Relaxed structures: I41/amd Sn(100) on Pnma TiB(210)

6 cells of Sn(100) on 3 of TiB(210), with [001] along [1-21]; the film is strained by +3.7% and +1.9% in the plane and −3.1% along its normal. The learned potential PET-MAD placed the film on the substrate, for up to three pairs of terminations. DFT then relaxed up to 6 Å on each side of the interface, with the rest of the substrate held and the rest of the film rigid, and the same atoms of each slab alone.

The interface (B72Sn48Ti72), relaxed in r2SCAN+rVV10:
192
Lattice="4.5536 8.6232 0 -9.1071 8.6232 0 0 0 35.84" pbc="T T F"
B -2.772 4.7 7.059
B 1.781 4.7 7.059
Ti -3.953 6.721 7.119
Ti 0.6 6.721 7.119
B -8.607 9.01 7.059
B -4.053 9.01 7.059
B 0.5 9.01 7.059
Ti -7.427 11.037 7.119
Ti -2.873 11.037 7.119
Ti 1.68 11.037 7.119
B -2.772 13.323 7.059
Ti -3.953 15.344 7.119
Ti -0.573 4.128 7.613
Ti -6.253 8.438 7.612
Ti -1.7 8.438 7.612
Ti 2.854 8.438 7.612
Ti -5.127 12.752 7.613
Ti -0.573 12.752 7.613
B -0.411 1.746 7.725
B -1.863 6.057 7.727
B 2.69 6.057 7.727
B -4.964 10.369 7.725
B -0.411 10.369 7.725
B -1.863 14.68 7.727
B 0.455 2.585 9.083
B -7.283 6.896 9.085
B -2.73 6.896 9.085
B 1.824 6.896 9.085
B -4.098 11.208 9.083
B 0.455 11.208 9.083
Ti -2.843 4.545 9.307
Ti 1.71 4.545 9.307
Ti -8.539 8.858 9.306
Ti -3.986 8.858 9.306
Ti 0.568 8.858 9.306
Ti -2.843 13.168 9.307
Ti -1.721 1.941 9.705
Ti -5.108 6.254 9.705
Ti -0.554 6.254 9.705
Ti -6.275 10.564 9.705
Ti -1.721 10.564 9.705
Ti -5.108 14.878 9.705
B -0.456 3.918 9.907
B -6.372 8.229 9.907
B -1.819 8.229 9.907
B 2.735 8.229 9.907
B -5.009 12.541 9.907
B -0.456 12.541 9.907
B -4.106 4.732 11.242
B 0.448 4.732 11.242
B -7.278 9.043 11.243
B -2.725 9.043 11.243
B 1.829 9.043 11.243
B -4.106 13.355 11.242
Ti 0.564 2.389 11.423
Ti -2.84 6.698 11.425
Ti 1.714 6.698 11.425
Ti -3.99 11.012 11.423
Ti 0.564 11.012 11.423
Ti -2.84 15.322 11.425
Ti -1.72 4.093 11.865
Ti -5.11 8.404 11.865
Ti -0.557 8.404 11.865
Ti 3.997 8.404 11.865
Ti -6.274 12.716 11.865
Ti -1.72 12.716 11.865
B -1.821 1.754 12.047
B -5.009 6.066 12.047
B -0.455 6.066 12.047
B -6.375 10.377 12.047
B -1.821 10.377 12.047
B -5.009 14.689 12.047
B -4.098 6.882 13.385
B 0.455 6.882 13.385
B -7.286 11.194 13.385
B -2.732 11.194 13.385
B 1.822 11.194 13.385
B -4.098 15.506 13.385
Ti -3.996 4.542 13.564
Ti 0.557 4.541 13.564
Ti -7.386 8.851 13.561
Ti -2.832 8.852 13.563
Ti 1.722 8.851 13.562
Ti -3.996 13.162 13.562
Ti -0.559 1.933 14.01
Ti -6.271 6.245 14.01
Ti -1.718 6.245 14.011
Ti 2.836 6.246 14.012
Ti -5.113 10.556 14.011
Ti -0.557 10.555 14.009
B -1.829 3.908 14.201
B -4.999 8.22 14.2
B -0.446 8.219 14.2
B 4.106 8.22 14.2
B -6.381 12.53 14.201
B -1.826 12.529 14.201
B -2.737 4.724 15.546
B 1.817 4.723 15.543
B -8.645 9.037 15.546
B -4.091 9.035 15.549
B 0.461 9.035 15.544
B -2.733 13.347 15.54
Ti -4.008 6.7 15.729
Ti 0.545 6.701 15.728
Ti -7.375 11.017 15.734
Ti -2.82 11.014 15.728
Ti 1.737 11.012 15.727
Ti -4.005 15.324 15.728
Ti -0.56 4.103 16.143
Ti -6.264 8.414 16.133
Ti -1.712 8.411 16.146
Ti 2.844 8.411 16.149
Ti -5.11 12.723 16.144
Ti -0.556 12.724 16.142
B -0.443 1.747 16.349
B -6.377 6.06 16.345
B -1.83 6.06 16.349
B 2.729 6.057 16.346
B -0.443 10.366 16.345
B -4.998 10.369 16.35
B 0.462 2.601 17.663
B -7.294 6.909 17.651
B -2.737 6.91 17.661
B 1.82 6.907 17.652
B -4.086 11.217 17.656
B 0.466 11.217 17.651
Ti -2.822 4.547 17.898
Ti 1.723 4.551 17.887
Ti -8.551 8.864 17.89
Ti -3.999 8.866 17.901
Ti 0.556 8.859 17.887
Ti -2.82 13.17 17.877
Ti -1.675 1.942 18.286
Ti -5.138 6.257 18.292
Ti -0.59 6.256 18.286
B -1.789 8.25 18.349
B -6.357 8.251 18.317
Ti -6.248 10.577 18.293
Ti -1.698 10.569 18.28
B -0.479 12.548 18.339
B -5.024 12.553 18.346
Ti -5.124 14.876 18.276
B -0.49 3.94 18.351
B 2.767 8.236 18.36
Sn 1.443 6.729 20.111
Sn 0.834 10.926 20.096
Sn 0.861 2.319 20.213
Sn -3.12 6.606 20.187
Sn -3.735 10.989 20.182
Sn -3.083 15.211 20.17
Sn -5.525 8.55 20.466
Sn -1.273 12.84 20.544
Sn -5.902 12.931 20.501
Sn -1.281 4.215 20.599
Sn 3.66 8.501 20.581
Sn -1.006 8.592 20.571
Sn -2.001 2.651 23.439
Sn -0.354 5.668 23.408
Sn -3.1 6.969 23.374
Sn -5.707 8.549 23.418
Sn 1.105 8.475 23.382
Sn -8.292 10.16 23.391
Sn -4.143 11.383 23.41
Sn -0.051 12.834 23.41
Sn -6.772 12.896 23.398
Sn -2.712 14.288 23.412
Sn -1.565 9.848 23.529
Sn -5.298 15.808 23.503
Sn -1.095 4.319 26.204
Sn -3.853 5.566 26.207
Sn -6.408 7.193 26.204
Sn 0.423 7.193 26.204
Sn -2.335 8.44 26.207
Sn -4.89 10.068 26.204
Sn 1.94 10.068 26.204
Sn -7.648 11.314 26.207
Sn -0.817 11.314 26.207
Sn -3.372 12.942 26.204
Sn -6.13 14.189 26.207
Sn -4.612 17.063 26.207
Sn -1.888 2.814 28.869
Sn -0.37 5.688 28.869
Sn -3.055 7.076 28.872
Sn -5.682 8.562 28.869
Sn 1.148 8.562 28.869
Sn -8.367 9.951 28.872
Sn -1.537 9.951 28.872
Sn -4.164 11.437 28.869
Sn -6.849 12.825 28.872
Sn -0.019 12.825 28.872
Sn -2.647 14.311 28.869
Sn -5.332 15.699 28.872

The strained slab of I41/amd Sn(100) alone (Sn48), relaxed in r2SCAN+rVV10:
48
Lattice="4.5536 8.6232 0 -9.1071 8.6232 0 0 0 21.6" pbc="T T F"
Sn -1.111 4.261 6.691
Sn -3.766 5.702 6.693
Sn -6.425 7.132 6.687
Sn 0.409 7.133 6.692
Sn -2.248 8.574 6.692
Sn -4.904 10.008 6.69
Sn 1.926 10.009 6.691
Sn -0.728 11.446 6.696
Sn -7.558 11.452 6.694
Sn -3.386 12.885 6.692
Sn -6.041 14.323 6.694
Sn -4.524 17.199 6.694
Sn -1.886 2.782 9.356
Sn -4.502 4.292 9.359
Sn -0.37 5.657 9.356
Sn -2.984 7.17 9.356
Sn -5.682 8.528 9.355
Sn 1.147 8.532 9.358
Sn -8.297 10.043 9.358
Sn -1.468 10.043 9.358
Sn -4.164 11.406 9.355
Sn -6.782 12.916 9.358
Sn -2.646 14.277 9.359
Sn -5.263 15.792 9.358
Sn -1.06 4.346 12.245
Sn -3.818 5.592 12.248
Sn -6.373 7.22 12.245
Sn 0.457 7.22 12.245
Sn -2.3 8.467 12.248
Sn -4.855 10.095 12.245
Sn 1.975 10.095 12.245
Sn -7.613 11.341 12.248
Sn -0.783 11.341 12.248
Sn -3.337 12.969 12.245
Sn -6.095 14.216 12.248
Sn -4.577 17.09 12.248
Sn -1.853 2.841 14.91
Sn -0.335 5.715 14.91
Sn -3.02 7.103 14.913
Sn -5.647 8.589 14.91
Sn 1.183 8.589 14.91
Sn -8.332 9.977 14.913
Sn -1.502 9.977 14.913
Sn -4.13 11.464 14.91
Sn -6.815 12.852 14.913
Sn 0.016 12.852 14.913
Sn -2.612 14.338 14.91
Sn -5.297 15.726 14.913
